Relaxed structures from a DFT study of interstitial O at the asymmetric 70° grain boundary (10 -6 -4 1)/(8 -6 -2 -9) in hcp Ru

They can include metastable forms and reference structures, such as a clean host or a free molecule. Learned potentials proposed many of the starting structures, and made any amorphous part.

The boundary with its guests taken out again (Ru236), relaxed in r2SCAN:
236
Lattice="9.7382 0 0.01 4.1066 10.3436 0.0096 1.8504 -5.058 32.1941" pbc="T T T"
Ru 10.279 10.177 0.026
Ru 6.545 8.134 0.321
Ru 3.91 8.487 0.29
Ru 9.914 6.444 0.541
Ru 2.799 6.115 0.569
Ru 8.797 4.07 0.798
Ru 6.177 4.414 0.778
Ru 2.449 2.377 1.019
Ru 5.062 2.043 1.08
Ru 1.319 0.011 1.343
Ru 8.416 0.346 1.312
Ru 8.787 8.667 1.612
Ru 11.403 8.318 1.674
Ru 7.656 6.282 1.924
Ru 5.03 6.625 1.887
Ru 3.935 4.25 2.137
Ru 11.055 4.585 2.091
Ru 9.94 2.193 2.389
Ru 7.308 2.55 2.405
Ru 6.167 0.194 2.701
Ru 3.552 0.506 2.662
Ru 3.913 8.855 2.924
Ru 6.504 8.492 2.984
Ru 9.933 6.8 3.242
Ru 12.533 6.492 3.277
Ru 8.821 4.405 3.435
Ru 6.181 4.758 3.484
Ru 5.057 2.385 3.74
Ru 2.45 2.701 3.715
Ru 8.393 0.7 3.944
Ru 1.336 0.347 4.004
Ru 8.847 9.001 4.227
Ru 11.422 8.708 4.414
Ru 7.617 6.651 4.537
Ru 5.02 7.044 4.638
Ru 3.937 4.626 4.747
Ru 11.019 4.889 4.749
Ru 9.966 2.521 4.976
Ru 7.295 2.912 5.073
Ru 3.575 0.811 5.367
Ru 6.172 0.505 5.486
Ru 8.77 4.878 5.961
Ru 12.251 6.792 5.998
Ru 9.728 7.286 5.995
Ru 6.961 8.704 5.99
Ru 6.143 5.234 6.224
Ru 5.002 2.845 6.252
Ru 8.631 0.196 6.425
Ru 2.346 2.881 6.494
Ru 1.364 0.331 6.589
Ru 4.393 8.414 6.679
Ru 3.669 4.979 7.167
Ru 9.489 2.481 7.34
Ru 10.787 4.951 7.438
Ru 11.329 8.77 7.377
Ru 6.966 1.913 7.662
Ru 7.719 6.886 7.799
Ru 4.754 -1.062 7.999
Ru 7.948 4.324 8.139
Ru 4.213 1.543 8.152
Ru 5.141 6.584 8.465
Ru 6.207 8.96 8.531
Ru 5.485 3.931 8.579
Ru 1.652 1.342 8.783
Ru 12.168 6.316 9
Ru 2.76 3.617 9.064
Ru 8.8 0.895 9.229
Ru 13.316 8.62 9.245
Ru 9.536 5.89 9.521
Ru 6.156 0.497 9.702
Ru 9.947 3.281 9.669
Ru 10.674 8.296 9.796
Ru 6.908 5.531 10.094
Ru 7.297 2.826 10.155
Ru 3.552 0.111 10.272
Ru 8.045 7.898 10.268
Ru 4.673 2.486 10.643
Ru 4.302 5.162 10.573
Ru 10.682 -0.211 10.81
Ru 5.429 7.545 10.879
Ru 11.443 4.809 11.145
Ru 11.815 2.148 11.23
Ru 8.048 -0.588 11.372
Ru 12.55 7.175 11.43
Ru 9.181 1.773 11.718
Ru 8.802 4.423 11.673
Ru 5.417 -0.951 11.903
Ru 9.921 6.798 11.956
Ru 6.542 1.403 12.234
Ru 6.177 4.039 12.207
Ru 2.817 -1.312 12.434
Ru 7.304 6.431 12.5
Ru 3.566 3.675 12.735
Ru 3.937 1.05 12.778
Ru 9.93 -1.672 12.994
Ru 4.681 6.06 13.027
Ru 11.049 0.684 13.312
Ru 10.669 3.308 13.272
Ru 7.309 -2.042 13.528
Ru 11.796 5.685 13.576
Ru 8.429 0.311 13.846
Ru 8.046 2.929 13.796
Ru 9.174 5.319 14.111
Ru 8.798 7.93 14.064
Ru 5.431 2.567 14.339
Ru 5.807 -0.053 14.379
Ru 6.551 4.949 14.645
Ru 6.173 7.564 14.599
Ru 3.185 -0.423 14.912
Ru 2.811 2.2 14.872
Ru 13.293 7.189 15.134
Ru 3.931 4.576 15.182
Ru 9.924 1.831 15.409
Ru 10.301 -0.781 15.455
Ru 11.046 4.209 15.716
Ru 10.668 6.824 15.673
Ru 7.304 1.465 15.949
Ru 7.681 -1.154 15.991
Ru 8.424 3.837 16.246
Ru 8.047 6.456 16.204
Ru 5.06 -1.522 16.522
Ru 4.682 1.094 16.479
Ru 5.427 6.083 16.74
Ru 5.805 3.471 16.786
Ru 11.797 0.726 17.013
Ru 2.435 -1.887 17.061
Ru 12.917 3.102 17.323
Ru 12.543 5.725 17.282
Ru 9.177 0.353 17.55
Ru 9.556 -2.262 17.596
Ru 9.921 5.355 17.816
Ru 10.297 2.735 17.856
Ru 6.931 -2.628 18.131
Ru 6.554 -0.017 18.083
Ru 7.3 4.992 18.349
Ru 7.682 2.373 18.398
Ru 3.933 -0.383 18.618
Ru 8.419 7.344 18.667
Ru 5.059 1.994 18.923
Ru 4.679 4.618 18.883
Ru 11.047 -0.758 19.168
Ru 5.798 6.974 19.201
Ru 11.791 4.253 19.417
Ru 12.162 1.627 19.46
Ru 8.424 -1.129 19.695
Ru 12.911 6.615 19.76
Ru 9.551 1.263 19.988
Ru 9.186 3.899 19.961
Ru 5.808 -1.496 20.239
Ru 10.311 6.253 20.291
Ru 6.926 0.879 20.522
Ru 6.547 3.53 20.477
Ru 3.178 -1.872 20.765
Ru 7.681 5.89 20.823
Ru 4.286 0.493 21.05
Ru 3.913 3.155 20.965
Ru 10.299 -2.243 21.316
Ru 5.046 5.514 21.384
Ru 11.426 0.14 21.622
Ru 11.055 2.816 21.552
Ru 7.683 -2.596 21.927
Ru 12.176 5.191 21.923
Ru 8.431 2.476 22.04
Ru 8.82 -0.229 22.101
Ru 5.054 -2.994 22.399
Ru 5.781 2.021 22.526
Ru 9.572 4.805 22.493
Ru 6.192 -0.588 22.674
Ru 2.412 -3.318 22.949
Ru 6.928 4.407 22.965
Ru 12.968 1.685 23.13
Ru 3.56 -1.014 23.194
Ru 14.077 3.961 23.412
Ru 10.243 1.371 23.616
Ru 9.522 -3.658 23.664
Ru 10.587 -1.281 23.73
Ru 11.515 3.759 24.043
Ru 7.78 0.978 24.056
Ru 10.974 6.364 24.196
Ru 8.009 -1.583 24.396
Ru 8.762 3.389 24.533
Ru 4.399 -3.468 24.818
Ru 4.942 0.351 24.757
Ru 6.239 2.821 24.855
Ru 12.06 0.323 25.028
Ru 11.335 -3.112 25.516
Ru 14.364 4.971 25.606
Ru 13.382 2.421 25.701
Ru 7.097 5.106 25.77
Ru 10.726 2.457 25.943
Ru 9.585 0.068 25.971
Ru 8.767 -3.401 26.205
Ru 6 -1.983 26.2
Ru 3.477 -1.49 26.197
Ru 6.958 0.424 26.234
Ru 9.557 4.798 26.709
Ru 12.153 4.491 26.828
Ru 8.433 2.39 27.121
Ru 5.762 2.782 27.219
Ru 4.709 0.414 27.445
Ru 11.791 0.676 27.448
Ru 10.708 -1.742 27.556
Ru 8.111 -1.349 27.658
Ru 4.306 -3.406 27.78
Ru 6.881 -3.698 27.968
Ru 14.392 4.955 28.191
Ru 7.335 4.603 28.251
Ru 13.278 2.601 28.479
Ru 10.671 2.917 28.454
Ru 9.547 0.544 28.711
Ru 6.907 0.897 28.759
Ru 3.195 -1.19 28.918
Ru 5.795 -1.498 28.953
Ru 9.224 -3.19 29.211
Ru 11.815 -3.553 29.271
Ru 12.176 4.797 29.533
Ru 9.562 5.108 29.494
Ru 8.421 2.753 29.79
Ru 5.788 3.109 29.806
Ru 4.673 0.718 30.104
Ru 11.793 1.052 30.058
Ru 10.698 -1.323 30.308
Ru 8.072 -0.98 30.271
Ru 4.325 -3.016 30.521
Ru 6.941 -3.365 30.582
Ru 7.313 4.956 30.882
Ru 14.41 5.292 30.852
Ru 10.666 3.26 31.115
Ru 13.279 2.925 31.176
Ru 9.551 0.888 31.417
Ru 6.932 1.232 31.397
Ru 12.93 -0.813 31.625
Ru 5.815 -1.141 31.653
Ru 11.818 -3.185 31.905
Ru 9.184 -2.832 31.873
Ru 5.449 -4.875 32.168
